Relaxed point defects in Ti5Sb3B (P63/mcm)

Each is one defect in a periodic cell, named by the atoms that it adds and removes. Nearby atoms may have rearranged, and its site needn't be the most stable one. Unless it was free, the lattice is the bulk crystal's, which may come from another functional.

One interstitial O atom (B6OSb18Ti30), relaxed in PBEsol with the lattice free:
55
Lattice="3.9652 -6.917 -5.4186 -7.9729 -0.0245 -5.4186 3.9898 6.9106 -5.3921" pbc="T T T"
Ti 1.882 -0.006 -14.783
Ti -0.96 1.635 -14.783
Ti -0.96 -1.646 -14.571
B -0.013 -0.005 -13.438
Sb 3.157 -0.03 -12.161
Ti 0.9 1.576 -12.161
Sb -1.619 2.727 -12.161
Sb -1.627 -2.802 -12.107
Ti 0.893 -1.632 -12.133
Ti -1.874 -0.034 -12.133
B -3.952 -6.83 -10.759
B -0.023 -0.024 -10.81
Sb -2.434 -4.199 -9.463
Sb 1.567 -2.772 -9.473
Ti -0.953 -1.634 -9.475
Sb -3.198 -0.021 -9.473
Ti 1.832 -0.029 -9.474
Sb 4.807 -0.015 -9.479
Ti -0.955 1.58 -9.474
Sb 1.551 2.703 -9.517
Sb -2.431 4.164 -9.479
B -0.036 -0.047 -8.165
Ti -0.02 -4.639 -8.135
Ti -4.021 -2.329 -8.135
Ti 3.987 -2.313 -8.121
Ti -4.011 2.305 -8.121
Ti 3.99 2.265 -8.147
Ti -0.047 4.596 -8.147
Sb 2.276 3.959 -6.907
Sb 2.384 -4.173 -6.773
Sb -1.611 -2.774 -6.794
Ti 0.891 -1.616 -6.781
Sb -4.82 -0.014 -6.773
Ti -1.859 -0.028 -6.781
Sb 3.15 -0.018 -6.772
Ti 0.858 1.503 -6.801
Sb -1.605 2.727 -6.772
O 3.362 5.84 -5.634
Ti -0.018 -4.621 -5.436
Ti -4.007 -2.318 -5.436
Ti 3.95 -2.312 -5.404
B -0.029 -0.034 -5.407
Ti -3.991 2.273 -5.404
Ti 3.946 2.294 -5.423
Ti 0 4.572 -5.423
Sb 1.55 -2.747 -4.085
Ti -0.955 -1.638 -4.112
Sb -3.168 -0.023 -4.085
Ti 1.843 -0.01 -4.102
Ti -0.944 1.599 -4.102
Sb 1.575 2.745 -4.058
B 0 0.016 -2.805
Ti 0.885 -1.563 -1.482
Ti -1.81 -0.007 -1.482
Ti 0.914 1.599 -1.411
